Relaxed structures from a DFT study of CO adsorbed on Si-terminated CoSi2(111) precovered with 2.7 Co per nm²

They can include metastable forms and reference structures, such as a clean host or a free molecule. Learned potentials proposed many of the starting structures, and made any amorphous part.

A slab (CCo39OSi72), relaxed in rev-vdW-DF2 with the first 54 atoms held:
113
Lattice="11.3475 0 0 -5.6737 9.8272 0 0 0 27.5" pbc="T T F"
Si 0 2.184 6
Si 3.783 2.184 6
Si 7.565 2.184 6
Si -1.891 5.46 6
Si 1.891 5.46 6
Si 5.674 5.46 6
Si -3.782 8.735 6
Si 0 8.735 6
Si 3.783 8.735 6
Co 1.891 1.092 6.772
Co 5.674 1.092 6.772
Co 9.456 1.092 6.772
Co 0 4.368 6.772
Co 3.783 4.368 6.772
Co 7.565 4.368 6.772
Co -1.891 7.643 6.772
Co 1.891 7.643 6.772
Co 5.674 7.643 6.772
Si 0 0 7.544
Si 3.783 0 7.544
Si 7.565 0 7.544
Si -1.891 3.276 7.544
Si 1.891 3.276 7.544
Si 5.674 3.276 7.544
Si -3.783 6.552 7.544
Si 0 6.552 7.544
Si 3.783 6.552 7.544
Si 1.891 1.092 9.088
Si 5.674 1.092 9.088
Si 9.456 1.092 9.088
Si 0 4.368 9.088
Si 3.783 4.368 9.088
Si 7.565 4.368 9.088
Si -1.891 7.643 9.088
Si 1.891 7.643 9.088
Si 5.674 7.643 9.088
Co 0 0 9.861
Co 3.783 0 9.861
Co 7.565 0 9.861
Co -1.891 3.276 9.861
Co 1.891 3.276 9.861
Co 5.674 3.276 9.861
Co -3.783 6.552 9.861
Co 0 6.552 9.861
Co 3.783 6.552 9.861
Si 0 2.184 10.633
Si 3.783 2.184 10.633
Si 7.565 2.184 10.633
Si -1.891 5.46 10.633
Si 1.891 5.46 10.633
Si 5.674 5.46 10.633
Si -3.782 8.735 10.633
Si 0 8.735 10.633
Si 3.783 8.735 10.633
Si -1.865 3.259 12.207
Si 1.909 3.26 12.183
Si 5.708 3.261 12.184
Si -3.745 6.538 12.186
Si 0.016 6.538 12.187
Si 3.808 6.538 12.192
Si -5.644 9.818 12.188
Si -1.864 9.819 12.166
Si 1.914 9.816 12.189
Co 3.805 2.169 12.933
Co 1.894 5.447 12.928
Co 5.715 5.449 12.93
Co -3.748 8.729 12.939
Co 0.013 8.727 12.937
Co 3.806 8.74 12.934
Co 0.027 2.164 12.97
Co 7.585 2.164 12.966
Co -1.867 5.45 12.962
Si 1.911 1.094 13.745
Si 5.694 1.092 13.74
Si 9.475 1.089 13.747
Si 0.013 4.351 13.747
Si 3.8 4.372 13.689
Si 7.591 4.351 13.742
Si -1.869 7.615 13.747
Si 1.922 7.629 13.713
Si 5.681 7.631 13.715
Si 3.807 2.173 15.175
Si 1.91 5.454 15.242
Si 5.705 5.453 15.246
Si -3.747 8.723 15.153
Si 0.009 8.723 15.154
Si 0.073 2.144 15.294
Si 7.545 2.143 15.293
Si -1.865 5.478 15.29
Si 3.809 8.72 15.251
Co 3.807 4.374 15.966
Co 1.923 7.632 16.019
Co 5.693 7.631 16.023
Co 1.978 1.054 16.076
Co 5.641 1.058 16.073
Co 9.485 1.08 16.062
Co 0.026 4.342 16.068
Co 7.591 4.342 16.062
Co -1.869 7.645 16.09
Si 3.805 6.535 16.614
Si -1.869 3.262 16.69
Si 7.624 0 16.797
Si 1.903 3.309 16.789
Si 5.709 3.311 16.785
Si 0.057 6.478 16.813
Si 7.552 6.472 16.818
Si 5.662 9.826 16.801
Si 3.808 0.059 17.305
Co -3.791 8.683 17.345
Co 0.055 8.687 17.347
Co 3.806 2.303 17.512
C 3.816 2.445 19.257
O 3.821 2.551 20.409

A slab (CCo39OSi72, net moment 1.7 μB), relaxed in rev-vdW-DF2 with the first 54 atoms held:
113
Lattice="11.3475 0 0 -5.6737 9.8272 0 0 0 27.5" pbc="T T F"
Si 0 2.184 6
Si 3.783 2.184 6
Si 7.565 2.184 6
Si -1.891 5.46 6
Si 1.891 5.46 6
Si 5.674 5.46 6
Si -3.782 8.735 6
Si 0 8.735 6
Si 3.783 8.735 6
Co 1.891 1.092 6.772
Co 5.674 1.092 6.772
Co 9.456 1.092 6.772
Co 0 4.368 6.772
Co 3.783 4.368 6.772
Co 7.565 4.368 6.772
Co -1.891 7.643 6.772
Co 1.891 7.643 6.772
Co 5.674 7.643 6.772
Si 0 0 7.544
Si 3.783 0 7.544
Si 7.565 0 7.544
Si -1.891 3.276 7.544
Si 1.891 3.276 7.544
Si 5.674 3.276 7.544
Si -3.783 6.552 7.544
Si 0 6.552 7.544
Si 3.783 6.552 7.544
Si 1.891 1.092 9.088
Si 5.674 1.092 9.088
Si 9.456 1.092 9.088
Si 0 4.368 9.088
Si 3.783 4.368 9.088
Si 7.565 4.368 9.088
Si -1.891 7.643 9.088
Si 1.891 7.643 9.088
Si 5.674 7.643 9.088
Co 0 0 9.861
Co 3.783 0 9.861
Co 7.565 0 9.861
Co -1.891 3.276 9.861
Co 1.891 3.276 9.861
Co 5.674 3.276 9.861
Co -3.783 6.552 9.861
Co 0 6.552 9.861
Co 3.783 6.552 9.861
Si 0 2.184 10.633
Si 3.783 2.184 10.633
Si 7.565 2.184 10.633
Si -1.891 5.46 10.633
Si 1.891 5.46 10.633
Si 5.674 5.46 10.633
Si -3.782 8.735 10.633
Si 0 8.735 10.633
Si 3.783 8.735 10.633
Si 1.893 3.247 12.188
Si 5.713 3.249 12.19
Si -1.871 3.259 12.192
Si -3.759 6.539 12.18
Si 0.019 6.539 12.179
Si 3.804 6.557 12.195
Si -5.651 9.816 12.177
Si -1.872 9.816 12.166
Si 1.91 9.817 12.179
Co 3.801 2.163 12.93
Co -1.871 5.45 12.941
Co 1.899 5.439 12.927
Co 5.703 5.44 12.929
Co -3.755 8.73 12.932
Co 0.008 8.73 12.932
Co -0.001 2.154 12.991
Co 7.602 2.155 12.99
Co 3.801 8.764 12.965
Si 1.894 1.085 13.741
Si 5.703 1.085 13.74
Si 0.007 4.354 13.728
Si 3.798 4.371 13.703
Si 7.59 4.357 13.726
Si -1.875 7.616 13.723
Si 1.915 7.627 13.704
Si 5.681 7.629 13.706
Si 9.473 1.092 13.824
Si 3.801 2.159 15.143
Si 1.913 5.444 15.235
Si 5.693 5.445 15.24
Si -1.869 5.499 15.243
Si -3.736 8.716 15.151
Si -0.009 8.718 15.152
Si 0.042 2.152 15.307
Si 7.565 2.153 15.307
Si 3.802 8.744 15.278
Co 0.018 4.348 16.042
Co 3.802 4.365 16.011
Co 7.592 4.35 16.04
Co 1.923 7.621 16.001
Co 5.684 7.623 16.006
Co 1.934 1.064 16.08
Co 5.676 1.07 16.079
Co -1.874 7.638 16.063
Co 9.478 1.101 16.398
Si 3.801 6.534 16.62
Si -1.871 3.391 16.693
Si -5.621 9.769 16.732
Si 1.876 9.769 16.734
Si 1.876 3.32 16.798
Si 5.726 3.324 16.798
Si 0.051 6.475 16.787
Si 7.548 6.475 16.789
Si -1.869 9.822 17.171
Co 3.801 2.251 17.342
Co -3.786 8.659 17.37
Co 0.04 8.657 17.365
C 9.476 1.155 18.145
O 9.479 1.184 19.308
